Relaxed structures: Ag(111) on SnO(001) (litharge structure)

The metal film is strained to fit the substrate, and the learned potential PET-MAD placed it. DFT then relaxed the substrate's upper half and the film's two nearest planes, with the rest of the film rigid.

The substrate's slab alone (24 O and 24 Sn atoms), relaxed in r2SCAN+rVV10:
48
Lattice="3.7928 7.5857 0 -7.5857 7.5857 0 0 0 28.1262" pbc="T T F"
Sn 0 1.896 5.5
Sn -3.793 5.689 5.5
Sn 0 5.689 5.5
Sn -3.793 9.482 5.5
Sn 0 9.482 5.5
Sn -3.793 13.274 5.5
O 0 0 6.658
O -1.897 1.896 6.658
O -3.793 3.792 6.658
O 0 3.792 6.658
O -5.689 5.689 6.658
O -1.896 5.689 6.658
O 1.896 5.689 6.658
O -3.793 7.585 6.658
O 0 7.585 6.658
O -5.689 9.482 6.658
O -1.897 9.482 6.658
O -3.793 11.378 6.658
Sn -1.896 3.793 7.811
Sn 1.896 3.793 7.811
Sn -5.689 7.586 7.811
Sn -1.896 7.586 7.811
Sn 1.896 7.586 7.811
Sn -1.896 11.379 7.811
Sn 0 1.896 10.278
Sn -3.793 5.689 10.278
Sn 0 5.689 10.278
Sn -3.793 9.482 10.278
Sn 0 9.482 10.278
Sn -3.793 13.275 10.278
O 0 0 11.431
O -1.897 1.896 11.431
O -3.793 3.792 11.431
O 0 3.792 11.431
O -5.689 5.689 11.431
O -1.897 5.689 11.431
O 1.896 5.689 11.431
O -3.793 7.585 11.431
O 0 7.585 11.431
O -5.689 9.482 11.431
O -1.897 9.482 11.431
O -3.793 11.378 11.431
Sn -1.897 3.792 12.588
Sn 1.896 3.792 12.588
Sn -5.69 7.585 12.588
Sn -1.897 7.585 12.588
Sn 1.896 7.585 12.588
Sn -1.897 11.378 12.588

The strained film alone (48 Ag atoms), relaxed in r2SCAN+rVV10:
48
Lattice="3.7928 7.5857 0 -7.5857 7.5857 0 0 0 28.1262" pbc="T T F"
Ag -1.664 1.79 14.842
Ag -3.245 4.319 14.842
Ag -0.4 4.319 14.842
Ag -4.825 6.848 14.842
Ag -1.98 6.848 14.842
Ag 0.864 6.848 14.842
Ag -6.405 9.376 14.842
Ag -3.561 9.376 14.842
Ag -0.716 9.376 14.842
Ag -5.141 11.905 14.842
Ag -2.296 11.905 14.842
Ag -3.877 14.433 14.842
Ag -0.263 0.909 17.184
Ag -1.844 3.438 17.184
Ag 1.001 3.438 17.184
Ag -3.424 5.967 17.184
Ag -0.579 5.967 17.184
Ag 2.265 5.967 17.184
Ag -5.004 8.495 17.184
Ag -2.16 8.495 17.184
Ag 0.685 8.495 17.184
Ag -3.74 11.024 17.184
Ag -0.896 11.024 17.184
Ag -2.476 13.552 17.184
Ag -0.438 2.549 19.515
Ag -4.863 5.077 19.515
Ag -2.018 5.077 19.515
Ag 0.827 5.077 19.515
Ag -6.443 7.606 19.515
Ag -3.598 7.606 19.515
Ag -0.754 7.606 19.515
Ag 2.091 7.606 19.515
Ag -5.179 10.135 19.515
Ag -2.334 10.134 19.515
Ag 0.511 10.135 19.515
Ag -3.914 12.663 19.515
Ag -3.388 4.235 21.868
Ag -0.543 4.235 21.868
Ag -4.968 6.763 21.868
Ag -2.123 6.763 21.868
Ag 0.721 6.763 21.868
Ag -6.548 9.292 21.868
Ag -3.704 9.292 21.868
Ag -0.859 9.292 21.868
Ag 1.986 9.292 21.868
Ag -5.284 11.82 21.868
Ag -2.439 11.82 21.868
Ag -4.02 14.349 21.868
